Relaxed surfaces of AgLi2AlIn2Te6 (I-42d)

Miller indices refer to the conventional cell with roughly a = 6.4 Å, c = 37.5 Å. A slab's termination, or an adsorbate's site, needn't be the most stable one. Unless it was free, the lattice is the bulk crystal's, which may come from another functional.

A (110) slab (6 Ag, 6 Al, 12 In, 12 Li and 36 Te atoms), relaxed in r2SCAN:
72
Lattice="9.1074 0 0 -4.5537 18.7766 0 0 0 25.9905" pbc="T T F"
Te 4.457 17.266 6.764
Te 4.483 4.712 6.92
Te 0.174 10.902 6.921
Te -0.063 4.697 7.232
Te 4.485 10.892 7.266
Te -0.035 17.418 7.374
Li 2.326 3.28 7.682
Li 2.327 15.939 7.778
In 6.632 3.477 7.863
Al 2.198 9.813 7.9
In -2.488 16.235 7.933
Ag -2.078 9.797 7.964
Li 4.515 6.076 9.306
Li 0.01 12.325 9.291
Ag -4.46 18.391 9.28
Te 2.346 7.792 9.499
Te 2.376 1.349 9.637
Te 6.877 1.35 9.636
In -0.012 6.243 9.556
In 4.608 12.444 9.596
Te -2.187 14.039 9.6
Al 0.068 18.741 9.615
Te 2.253 13.967 9.662
Te 6.732 7.76 9.779
Te 4.541 4.611 11.736
Te -0.133 10.828 11.711
Te -0.011 17.225 11.786
In 2.262 2.978 11.927
Li 6.834 3.039 11.854
Te -0.009 4.626 11.862
Al 6.824 9.305 11.915
Ag 2.268 9.352 11.851
Te 4.666 10.829 11.91
Li -2.252 15.601 11.903
Te 4.59 17.214 11.886
In 2.283 15.597 11.952
In 4.56 6.209 14.038
Te 6.943 1.441 14.081
Li 0.025 6.212 14.088
Te 6.867 7.826 14.105
In -0.015 12.366 14.064
Li 4.557 12.427 14.137
Te -2.285 14.014 14.129
Ag -0.009 18.741 14.14
Al 4.547 18.694 14.076
Te 2.266 7.837 14.205
Te 2.144 1.44 14.279
Te 2.264 14 14.255
Te 4.456 17.148 16.211
Te 4.53 4.578 16.329
In 6.884 3.056 16.395
Te 0.09 4.651 16.391
Al 2.345 9.352 16.376
Te 0.099 10.737 16.353
Te 4.6 10.738 16.355
In -2.288 15.631 16.435
Te 0.069 17.18 16.491
Li 2.287 2.936 16.699
Ag -2.184 9.003 16.711
Li 2.238 15.464 16.685
Ag 0.198 0.409 18.026
Al 4.475 0.425 18.091
In -0.211 6.847 18.058
In 4.355 12.865 18.128
Li 4.604 6.551 18.213
Li 0.05 12.668 18.308
Te 2.242 8.029 18.617
Te 6.762 1.503 18.724
Te -2.339 14.086 18.759
Te 2.451 1.513 19.07
Te 2.206 14.101 19.071
Te 6.734 7.878 19.227

A (103) slab (4 Ag, 4 Al, 8 In, 8 Li and 24 Te atoms), relaxed in r2SCAN with the first 18 atoms held:
48
Lattice="6.4399 0 0 -3.22 21.1157 0 0 0 25.1527" pbc="T T F"
Li 0 1.305 10.79
Ag 3.22 8.348 10.792
Li 0 15.391 10.795
Te -1.57 20.282 11.381
Te 1.595 13.259 11.508
Te 4.87 6.236 11.635
Li 3.22 4.097 12.226
Li 0 11.127 12.222
Ag 3.22 18.17 12.224
Te 4.83 1.971 12.927
Te 1.504 8.921 12.942
Te -1.504 16.087 13.008
In 0 20.902 13.629
Al 0 6.875 13.655
In 3.22 13.964 13.681
Te 1.57 4.86 14.31
Te -1.595 11.786 14.371
Te 1.57 18.712 14.433
Te 4.808 5.044 7.191
Te 1.532 11.945 7.232
Te -1.505 19.234 7.316
Te 1.691 7.828 8.444
Te 4.922 0.551 8.524
In 3.662 2.987 8.535
Te -1.483 14.79 8.457
Al 0.484 10.086 8.59
In 3.682 17.211 8.63
In -0.01 5.779 9.32
In 3.241 12.742 9.279
Al 0.025 19.811 9.322
Te -1.575 10.5 10.067
Te 1.413 17.656 10.118
Te 1.513 3.505 10.161
In 3.105 9.686 15.15
Al -0.077 16.75 15.149
In -0.106 2.718 15.168
Te 4.891 7.502 15.684
Te 1.551 0.489 15.798
Te 1.383 14.586 15.752
Ag 3.654 5.01 16.079
Li -2.869 19.173 16.271
Li 0.252 12.092 16.416
Ag 3.335 15.957 16.85
Li 3.051 2.117 17.255
Li 0.247 8.445 17.412
Te -1.07 17.479 17.412
Te 5.261 3.443 17.601
Te 1.995 10.366 17.554

A (105) slab (6 Ag, 6 Al, 12 In, 12 Li and 36 Te atoms), relaxed in r2SCAN with the first 29 atoms held:
72
Lattice="6.4399 0 0 -3.22 24.7338 0 0 0 28.7859" pbc="T T F"
Te 4.87 6.025 11.477
Ag 3.22 3.774 11.808
Te 4.936 1.567 12.089
In 0 24.08 12.253
Te 1.625 21.801 12.419
In 0 19.522 12.586
Te 1.716 17.301 12.75
Ag 0 15.093 13.03
Li 0 10.626 13.441
Te 1.65 12.843 13.361
Te 1.61 8.396 13.63
In 0 6.107 13.808
Te 1.57 3.791 14.083
Al 0 1.679 14.253
Te -1.716 24.257 14.473
Li 3.22 21.945 14.663
Te -1.625 19.705 14.864
Li 3.22 17.465 15.064
Te -1.716 15.153 15.255
Al 3.22 12.997 15.475
Te 4.79 10.885 15.645
In 3.22 8.569 15.919
Te 4.83 6.28 16.097
Li 3.22 4.05 16.286
Te 4.87 1.833 16.366
Ag 0 24.316 16.697
Te 1.716 22.109 16.978
In 0 19.888 17.141
Te 1.625 17.609 17.308
Te 4.81 1.261 7.349
Te 4.912 5.855 7.261
Te 1.731 21.446 7.55
In 3.632 3.616 8.116
Te 1.993 16.995 8.236
In 0.414 23.631 8.272
Te 1.688 12.541 8.662
Ag 0.551 19.267 8.737
Te 1.646 7.991 8.932
Li 0.325 14.999 8.867
Al -0.004 5.993 9.347
In 0.358 10.331 9.57
Li -0.047 1.367 9.667
Te 1.377 3.722 9.673
Li 3.062 21.506 9.991
Te -1.703 23.879 10.018
Te -1.702 19.335 10.364
Al 3.14 17.196 10.491
Te -1.629 15.116 10.768
In 3.202 12.888 11.019
Li 3.131 8.143 11.299
Te 4.69 10.453 11.299
Te 1.686 13.115 17.615
In -0.108 15.357 17.61
Ag -0.243 11.08 18.066
Te 1.653 8.769 18.24
Te 1.488 4.257 18.398
Li -0.021 6.582 18.407
In 0.023 1.821 18.693
Te -1.603 24.305 18.968
Al 3.134 22.237 19.212
Te -1.828 20.019 19.323
Li 3.419 17.381 19.39
Li 3.681 13.223 19.562
Al 3.722 8.957 19.767
Te -1.305 15.44 20.043
In 3.634 4.436 20.072
Te 4.96 10.951 20.547
Te 4.831 6.811 20.748
Ag 0.094 21.189 20.688
Li 0.404 24.521 20.836
Te 4.945 2.232 21.037
Te 2.134 22.561 21.564

A (106) slab (10 Ag, 10 Al, 20 In, 20 Li and 60 Te atoms), relaxed in r2SCAN:
120
Lattice="6.4399 0 0 0 53.8818 0 0 0 23.6276" pbc="T T F"
Te 1.708 2.269 6.838
Te 1.687 42.531 6.943
Te 1.709 6.851 6.955
Te 1.699 20.201 6.988
Te 1.588 24.83 6.982
Te 1.426 11.322 7.101
Te 1.515 47.035 7.072
Te 1.739 51.556 7.236
Te 1.505 15.503 7.279
Te 1.519 28.936 7.281
Te 1.912 37.936 7.32
Te 1.659 33.507 7.43
Li 0.308 4.521 7.455
Li 0.221 18.034 7.548
Li 0.323 22.452 7.601
Ag 0.404 0.075 7.712
Li 0.243 35.906 7.797
Ag 0.545 40.239 7.899
In 0.352 44.622 7.892
In 0.369 8.879 8.007
Al 0.296 13.398 8.08
Al 0.407 26.717 8.08
In 0.364 49.318 8.062
In 0.345 31.232 8.219
In 2.997 2.212 9.225
Te 4.7 4.478 9.329
Li 3.017 6.664 9.371
In 2.998 20.23 9.355
Li 3.01 42.428 9.381
Li 3.118 46.975 9.38
Al 3.177 51.672 9.429
Te 4.684 53.783 9.398
Ag 2.865 11.084 9.514
In 3.178 15.713 9.547
Te 4.754 17.973 9.522
Te 4.743 22.463 9.536
Ag 2.789 24.577 9.459
Te 4.655 40.182 9.451
Te 4.708 13.304 9.635
Te 4.792 26.758 9.633
Li 3.143 28.952 9.605
Al 3.096 38.021 9.558
Te 4.682 44.747 9.639
Te 4.518 49.366 9.553
Te 4.695 8.927 9.784
In 3.193 33.692 9.786
Te 4.79 35.951 9.759
Te 4.662 31.252 9.931
Te 1.574 51.581 11.534
Li 6.397 53.874 11.516
In 6.3 4.443 11.597
Ag 0.029 49.212 11.592
Te 1.579 2.216 11.706
Te 1.436 6.785 11.721
Li 6.345 17.875 11.73
Te 1.381 20.197 11.736
Al 6.235 22.318 11.682
In 6.325 40.27 11.671
Te 1.511 15.588 11.814
Te 1.561 42.528 11.814
Te 1.687 46.972 11.775
Al 6.235 8.857 11.946
Te 1.381 10.978 11.892
Li 6.345 13.3 11.898
Te 1.436 24.39 11.907
Te 1.579 28.959 11.922
Te 1.687 38.084 11.852
In 6.3 26.732 12.031
Ag 0.029 35.845 12.036
In 6.325 44.787 11.956
Li 6.397 31.182 12.112
Te 1.574 33.476 12.094
Te 4.662 53.805 13.697
Te 4.695 22.248 13.843
In 3.193 51.364 13.841
Te 4.79 49.106 13.869
Li 3.143 2.223 14.022
Te 4.792 4.417 13.995
Te 4.708 17.871 13.992
Te 4.682 40.31 13.989
Te 4.743 8.712 14.091
Te 4.754 13.202 14.105
In 3.178 15.462 14.08
Ag 2.865 20.091 14.114
Te 4.518 35.691 14.074
Al 3.096 47.036 14.07
Ag 2.789 6.598 14.169
Te 4.684 31.273 14.23
Al 3.177 33.384 14.199
Li 3.118 38.082 14.247
Li 3.01 42.629 14.247
Te 4.655 44.875 14.177
In 2.998 10.945 14.272
Li 3.017 24.512 14.256
Te 4.7 26.697 14.299
In 2.997 28.963 14.402
In 0.345 53.825 15.409
Al 0.407 4.458 15.548
Al 0.296 17.777 15.548
In 0.369 22.296 15.62
In 0.364 35.739 15.565
In 0.352 40.435 15.736
Ag 0.545 44.818 15.729
Li 0.243 49.151 15.831
Ag 0.404 31.1 15.916
Li 0.323 8.723 16.027
Li 0.221 13.141 16.08
Li 0.308 26.654 16.172
Te 1.659 51.55 16.197
Te 1.519 2.239 16.347
Te 1.505 15.672 16.348
Te 1.912 47.121 16.307
Te 1.739 33.501 16.392
Te 1.426 19.853 16.527
Te 1.588 6.345 16.645
Te 1.699 10.974 16.639
Te 1.515 38.022 16.556
Te 1.709 24.324 16.672
Te 1.687 42.526 16.685
Te 1.708 28.906 16.79
